Relaxed surfaces of Ag2ZnSnSe3S (Cm)

Miller indices refer to the conventional cell with roughly a = 7.8 Å, b = 8.0 Å, c = 7.4 Å, beta = 121.7°. A slab's termination, or an adsorbate's site, needn't be the most stable one. Unless it was free, the lattice is the bulk crystal's, which may come from another functional.

A (010) slab (6 Ag, 3 S, 9 Se, 3 Sn and 3 Zn atoms), relaxed in r2SCAN+rVV10 with the first 12 atoms held:
24
Lattice="7.3448 0 0 -3.1139 6.655 0 0 0 26.2861" pbc="T T F"
Ag 2.123 3.339 11.011
Se 2.506 0.746 11.08
Se 4.621 4.074 11.203
Ag 0.007 0.012 11.272
S 5.964 0.896 13.143
Zn -1.488 3.225 13.143
Se 0.808 4.105 13.143
Sn 0.618 6.629 13.143
Ag 0.007 0.012 15.014
Se 4.621 4.074 15.083
Se 2.506 0.746 15.207
Ag 2.123 3.339 15.275
Se 3.504 2.379 7.62
S -0.43 4.937 8.063
Ag 1.569 3.733 8.195
Zn 3.776 0.258 9.024
Se 6.25 0.654 8.975
Sn 5.535 3.12 9.027
Zn 3.776 0.258 17.262
Se 6.25 0.654 17.311
Sn 5.535 3.12 17.259
Ag 1.569 3.733 18.091
S -0.43 4.937 18.223
Se 3.504 2.379 18.667

A (11-2) slab (8 Ag, 4 S, 12 Se, 4 Sn and 4 Zn atoms), relaxed in r2SCAN+rVV10 with the first 12 atoms held:
32
Lattice="5.619 0 0 2.6834 10.4629 0 0 0 27.1976" pbc="T T F"
Zn 6.953 7.59 11.35
Se 2.678 5.576 11.728
Ag 1.238 3.46 12.301
Se 2.799 1.389 12.664
Sn 4.059 9.791 13.028
Se 5.533 7.769 13.341
Ag 4.191 5.576 13.857
S 5.523 3.542 14.404
Zn 4.184 1.653 14.679
Se 2.593 10.102 15.057
Ag 6.772 7.987 15.629
Se 2.714 5.915 15.993
S 3.114 4.784 7.658
Se 2.753 0.86 7.789
Ag 7.116 6.4 8.194
Zn 1.951 2.937 8.45
Se 5.364 7.597 9.414
Ag 3.918 10.248 9.387
Sn 4.292 5.28 9.744
Se 5.645 3.117 9.986
Ag 3.817 1.044 10.157
S 2.488 9.598 11.173
Sn 1.264 3.87 16.41
Se 2.628 1.716 16.619
Ag 3.606 10.234 17.528
S 5.27 8.209 17.64
Zn 4.131 6.091 18.028
Ag 4.473 2.013 18.34
Se 5.661 4.287 18.578
Sn 7.232 8.417 19.016
Se 5.35 0.151 19.831
Se 2.76 6.493 20

A (111) slab (8 Ag, 4 S, 12 Se, 4 Sn and 4 Zn atoms), relaxed in r2SCAN+rVV10 with the first 12 atoms held:
32
Lattice="5.619 0 0 -2.6798 10.46 0 0 0 27.0834" pbc="T T F"
S 2.928 9.494 11.121
Ag 1.323 1.066 11.669
Se 0.085 3.315 12.142
Zn 1.504 5.269 12.565
Se 0.119 7.27 12.912
Ag 1.596 9.41 13.225
Se 2.764 0.982 13.859
Sn 4.23 3.011 14.166
S 2.843 4.968 14.45
Ag -1.442 7 14.998
Se 2.939 9.249 15.472
Zn 1.419 0.743 15.894
Se 2.827 10.201 7.17
S 0.318 3.772 7.468
Sn 1.055 1.648 8.159
Se -0.032 7.957 8.611
Ag 1.103 5.65 8.811
Zn 1.576 9.682 9.196
Se 3.042 1.427 9.687
Ag 4.702 3.551 9.65
Se 2.964 5.425 10.558
Sn -1.26 7.556 10.781
Se 0.225 2.865 16.148
Ag 2.014 4.92 16.888
Se -0.005 6.803 17.201
Sn 1.343 8.967 17.465
S 2.926 0.687 17.713
Ag 4.103 3.178 17.914
Zn 3.731 6.56 18.751
Ag -1.438 10.143 19.008
Se 2.704 4.577 19.382
Se 2.51 8.5 19.702

A (11-2) slab (12 Ag, 6 S, 18 Se, 6 Sn and 6 Zn atoms), relaxed in r2SCAN+rVV10 with the first 16 atoms held:
48
Lattice="5.619 0 0 2.6834 10.4629 0 0 0 33.8543" pbc="T T F"
Ag 4.191 5.576 13.857
S 5.523 3.542 14.404
Zn 4.184 1.653 14.679
Se 2.593 10.102 15.057
Ag 6.772 7.987 15.629
Se 2.714 5.915 15.993
Sn 1.29 3.854 16.357
Se 2.765 1.832 16.669
Ag 4.106 10.102 17.185
S 5.437 8.069 17.732
Zn 4.099 6.18 18.007
Se 5.444 4.165 18.385
Ag 4.003 2.05 18.958
Se 8.247 10.442 19.321
Sn 6.824 8.38 19.685
Se 2.68 6.359 19.998
S 3.129 4.78 7.632
Se 2.718 0.857 7.706
Ag 7.119 6.388 8.163
Zn 1.953 2.938 8.406
Ag 3.932 10.244 9.346
Se 5.364 7.585 9.38
Sn 4.287 5.27 9.731
Ag 3.926 0.973 9.996
Se 5.657 3.109 9.955
S 2.523 9.565 11.136
Zn 6.945 7.574 11.307
Se 2.648 5.53 11.692
Ag 1.223 3.338 12.29
Se 2.924 1.363 12.566
Sn 4.077 9.829 13.007
Se 5.534 7.755 13.328
Ag 1.472 4.064 20.403
S 2.675 2.04 21.117
Zn 1.277 0.175 21.383
Se 5.348 8.651 21.763
Ag 3.93 6.475 22.336
Se 5.594 4.475 22.586
Sn 4.079 2.48 23.074
Se 5.404 0.306 23.344
Ag 6.382 8.838 24.22
S 2.436 6.821 24.309
Zn 1.309 4.693 24.673
Ag 1.669 0.647 25.024
Se 2.861 2.914 25.242
Sn 4.407 7.033 25.673
Se 5.185 9.225 26.521
Se 5.555 5.101 26.638
